Relaxed crystal structures

Be2B (I4/mcm), relaxed in r2SCAN:
{"group": "I4/mcm", "cell": {"a": 4.865, "c": 3.636}, "sites": [["Be", "8h", 0.1586, 0.6586, 0], ["B", "4a", 0, 0, 0.25]]}
